Relaxed surfaces of Zn2SiSnAs4 (I-4)

Miller indices refer to the conventional cell with roughly a = 5.8 Å, c = 11.3 Å. A slab's termination, or an adsorbate's site, needn't be the most stable one. Unless it was free, the lattice is the bulk crystal's, which may come from another functional.

A (110) slab (12 As, 3 Si, 3 Sn and 6 Zn atoms), relaxed in r2SCAN with the first 8 atoms held:
24
Lattice="6.9771 0 0 -2.2681 6.5982 0 0 0 24.5766" pbc="T T F"
As 2.411 5.671 11.193
Zn 0 0 11.294
Si 2.354 3.299 11.294
As 0.13 2.474 11.395
Sn 3.489 0 13.32
As 3.497 2.608 13.257
Zn -1.134 3.299 13.32
As -1.243 5.743 13.384
As -0.083 2.415 7.03
As 2.381 5.901 6.959
Si 6.595 0.189 7.723
Zn 2.047 3.583 7.69
Zn 1.343 6.569 9.138
Sn 5.828 3.326 9.25
As -1.065 5.938 9.198
As 3.386 2.42 9.359
As 0.125 2.381 15.264
Si 0.009 0.004 15.362
Zn 2.463 3.271 15.446
As 2.49 5.765 15.451
Zn 3.222 0.327 16.909
Sn 5.444 3.416 16.954
As -1.26 5.972 17.393
As 3.225 2.565 17.738

A (100) slab (16 As, 4 Si, 4 Sn and 8 Zn atoms), relaxed in r2SCAN:
32
Lattice="5.7319 0 0 0 11.3582 0 0 0 25.9756" pbc="T T F"
As 0.97 9.188 7.166
As 5.135 7.238 7.307
Sn 2.976 8.299 8.676
Si 0.377 5.626 8.919
Zn 0.374 10.795 8.915
Zn 2.101 3.835 8.999
As 1.55 1.41 9.905
As 4.292 4.459 9.965
As 4.22 10.042 10.216
As 1.5 7.029 10.42
Si 2.802 0.076 11.49
Sn 5.653 2.819 11.488
Zn 0.014 8.596 11.532
Zn 3.006 5.659 11.709
As 1.431 10.041 12.882
As 4.087 1.376 12.964
As 4.511 7.055 13.011
As 1.435 4.361 13.093
Zn 5.592 11.338 14.267
Zn 2.852 2.917 14.444
Si 0.064 5.755 14.486
Sn 2.945 8.498 14.488
As 1.366 1.35 15.555
As 4.378 4.363 15.76
As 4.306 10.138 16.01
As 1.316 7.089 16.071
Zn 0.765 9.515 16.977
Zn 2.491 5.116 17.061
Si 2.489 11.305 17.056
Sn 5.622 2.62 17.299
As 3.463 1.559 18.669
As 1.896 3.509 18.81

A (121) slab (20 As, 5 Si, 5 Sn and 10 Zn atoms), relaxed in r2SCAN with the first 15 atoms held:
40
Lattice="6.9771 0 0 0.0864 10.695 0 0 0 26.5632" pbc="T T F"
As 4.652 5.486 11.038
Zn 2.354 4.589 11.297
As 3.684 9.178 11.539
Sn 1.22 8.41 11.922
As 2.224 2.261 12.141
Si 6.977 1.536 12.547
As 1.212 6.021 12.968
Zn 5.843 5.357 13.172
As 7.007 10.075 13.539
Zn 4.709 9.178 13.797
As 5.952 3.072 14.04
Sn 3.489 2.304 14.422
As 4.579 6.85 14.642
Si 2.354 6.125 15.047
As 3.567 10.61 15.469
As 4.287 4.518 7.293
As 3.864 7.006 7.732
As 2.571 0.91 8.138
Si 2.537 3.189 8.183
Zn 1.617 6.98 8.583
As 1.108 4.684 9.106
Zn 0.474 0.241 9.165
Sn 5.7 3.802 9.44
As 6.974 8.482 9.552
Si 4.706 7.565 9.952
As 5.768 1.406 10.461
Zn 3.365 0.736 10.557
Zn 1.215 10.052 15.693
As 2.262 3.975 16.065
Zn 6.862 3.138 16.386
As 1.146 7.667 16.369
Sn 5.719 6.777 17.056
As 6.861 0.76 17.2
Si 4.61 0.105 17.569
Zn 3.907 3.531 17.866
Zn 2.782 8.079 17.976
As 6.027 4.522 18.245
As 4.879 8.699 18.742
As 3.585 1.487 19.165
Sn 0.939 1.691 19.447

A (101) slab (24 As, 6 Si, 6 Sn and 12 Zn atoms), relaxed in r2SCAN with the first 22 atoms held:
48
Lattice="6.9771 0 0 -2.2681 10.4521 0 0 0 29.6317" pbc="T T F"
As -0.057 1.724 11.601
As 2.298 6.95 11.601
Zn 4.623 1.061 12.257
Zn 0 6.287 12.257
As 3.48 3.118 13.04
As -1.142 8.344 13.04
Zn 1.134 2.632 13.537
Zn 3.489 7.859 13.537
As -0.13 4.647 14.113
As 2.224 9.873 14.113
Si 4.623 4.204 14.816
Si 0 9.43 14.816
As 1.243 1.041 15.392
As 3.597 6.267 15.392
Sn 5.757 0.55 16.095
Sn 1.134 5.776 16.095
As 4.566 2.785 16.719
As -0.057 8.011 16.719
Zn 2.268 2.122 17.374
Zn 4.623 7.348 17.374
As 1.126 4.179 18.157
As 3.48 9.405 18.157
As 5.877 2.532 7.654
As 1.526 7.051 7.792
Zn 6.499 0.348 8.044
Zn -0.639 6.928 8.729
Zn 3.784 1.925 8.754
As 2.146 3.772 8.849
As 4.609 8.689 9.006
Si 2.316 8.228 9.622
Si -0.005 3.15 9.663
As 1.354 10.401 10.199
As -1.067 5.179 10.327
Sn 3.418 4.7 10.94
Sn -1.101 9.953 10.989
Zn 5.725 3.748 18.73
Zn 1.158 8.838 18.671
As 2.185 0.417 19.179
As 4.518 5.809 19.325
Si 2.29 5.253 19.903
Si 6.926 0.066 19.952
As 0.998 7.17 20.459
Sn 3.533 2.016 20.725
As 6.13 2.216 20.707
Zn 2.743 8.307 21.502
As 1.925 3.751 21.693
Sn -1.376 6.604 21.716
As 4.796 9.275 21.959

A (102) slab (24 As, 6 Si, 6 Sn and 12 Zn atoms), relaxed in r2SCAN with the first 16 atoms held:
48
Lattice="5.7319 0 0 0 16.1378 0 0 0 24.5916" pbc="T T F"
As 1.317 7.969 11.212
As 1.406 12.229 11.237
As 1.549 16.076 11.174
Zn 2.866 1.999 11.256
Zn 2.866 6.033 11.256
Sn 2.866 10.067 11.256
Si 2.866 14.102 11.256
As 1.46 3.996 11.4
As 4.415 5.971 13.191
As 4.183 14.002 13.229
As 4.272 2.124 13.254
Si 0 3.997 13.273
Zn 0 8.032 13.273
Zn 0 12.066 13.273
Sn 0 16.101 13.273
As 4.325 10.029 13.417
As 1.212 12.02 6.855
As 1.291 0.221 7.033
As 1.477 3.955 7.024
As 1.116 8.068 7.102
Zn 2.463 6.153 7.644
Sn 2.422 14.073 7.627
Zn 2.429 10.038 7.658
Si 2.507 2.039 7.785
As 4.421 10.044 9.123
Zn 0.123 12.054 9.107
As 4.276 1.919 9.234
Sn 0.004 4.106 9.214
As 4.266 6.238 9.233
Si 0.053 8.079 9.157
Zn 0.003 16.065 9.225
As 4.337 14.044 9.384
As 1.608 12.016 15.166
Zn 2.912 2.01 15.344
As 1.325 3.898 15.251
As 1.425 8.126 15.276
Si 2.863 9.987 15.298
Sn 2.947 5.978 15.4
Zn 2.903 14.08 15.357
As 1.492 16.089 15.43
Si 5.33 0.054 16.785
Sn 5.389 12.063 16.822
Zn 5.264 3.943 16.908
Zn 5.326 7.924 16.884
As 3.975 9.968 17.383
As 4.171 1.829 17.52
As 4.233 14.27 17.512
As 4.169 5.953 17.671

A (211) slab (20 As, 5 Si, 5 Sn and 10 Zn atoms), relaxed in r2SCAN with the first 14 atoms held:
40
Lattice="6.9771 0 0 -0.0864 10.695 0 0 0 26.3768" pbc="T T F"
As 5.648 3.101 11.156
Si 6.891 9.159 11.516
As 4.666 9.96 11.735
Zn 5.757 5.338 12.141
As 3.41 5.954 12.462
Zn 4.623 1.517 12.766
As 2.325 2.337 13.211
Sn 3.402 8.391 13.391
As 0.939 9.207 13.657
Si 2.268 4.57 14.016
As 0.044 5.371 14.236
Zn 1.134 0.749 14.642
As 5.765 1.365 14.962
Zn 6.891 7.623 15.267
As 5.478 4.418 7.287
As 4.367 0.914 7.781
Zn 0.709 3.988 7.883
As 3.126 7.758 8.351
Zn 6.404 0.269 8.622
Sn 5.331 6.658 8.684
Si 4.641 2.913 8.971
As 2.488 3.886 9.361
Zn 3.618 9.875 9.493
As 1.179 10.499 10.001
Zn 2.416 6.263 10.232
As 0.033 6.936 10.647
Sn 1.126 2.278 10.936
As 4.62 8.494 15.612
Sn 5.767 3.771 15.925
As 3.331 4.683 16.134
Si 4.489 10.649 16.564
As 2.3 0.733 16.82
Zn 3.546 6.914 17.115
Zn 1.902 3.094 17.329
As 1.292 7.715 17.333
Si 6.69 6.37 18.232
As 6.776 3.997 18.342
As 5.363 10.031 18.737
Sn 1.164 9.909 18.882
As 4.909 7.56 19.098

A (101) slab (24 As, 6 Si, 6 Sn and 12 Zn atoms), relaxed in r2SCAN with the first 24 atoms held:
48
Lattice="6.9771 0 0 -2.2681 10.4521 0 0 0 30.1281" pbc="T T F"
Zn 4.623 1.061 11.474
Zn 0 6.287 11.474
As 3.48 3.118 12.257
As -1.142 8.344 12.257
Zn 1.134 2.632 12.754
Zn 3.489 7.859 12.754
As -0.13 4.647 13.33
As 2.224 9.873 13.33
Si 4.623 4.204 14.033
Si 0 9.43 14.033
As 1.243 1.041 14.609
As 3.597 6.267 14.609
Sn 5.757 0.55 15.312
Sn 1.134 5.776 15.312
As 4.566 2.785 15.936
As -0.057 8.011 15.936
Zn 2.268 2.122 16.592
Zn 4.623 7.348 16.592
As 1.126 4.179 17.374
As 3.48 9.405 17.374
Zn 5.757 3.693 17.871
Zn 1.134 8.919 17.871
As 2.138 0.481 18.447
As 4.492 5.707 18.447
As 1.557 6.721 7.301
As 2.04 4.322 8.008
Zn -0.709 7.143 8.019
As 4.617 8.89 8.093
Si 2.484 8.229 8.994
As 1.508 10.419 9.284
Si 0.273 3.547 9.368
As 5.792 5.28 9.51
Sn -0.927 9.885 10.068
Sn 3.388 4.758 10.268
As 0.026 1.696 10.724
As 2.28 6.955 10.95
Si 6.929 0.047 19.141
Si 2.301 5.176 19.152
As 5.724 2.027 19.691
As 1.138 7.214 19.701
Sn -1.35 6.868 20.546
Sn 3.407 1.083 20.676
Zn 2.436 8.797 20.927
As 2.176 3.571 20.965
As 4.744 9.304 21.206
Zn -0.278 3.557 21.304
Zn 3.866 4.597 22.181
As -1.03 5.398 22.719
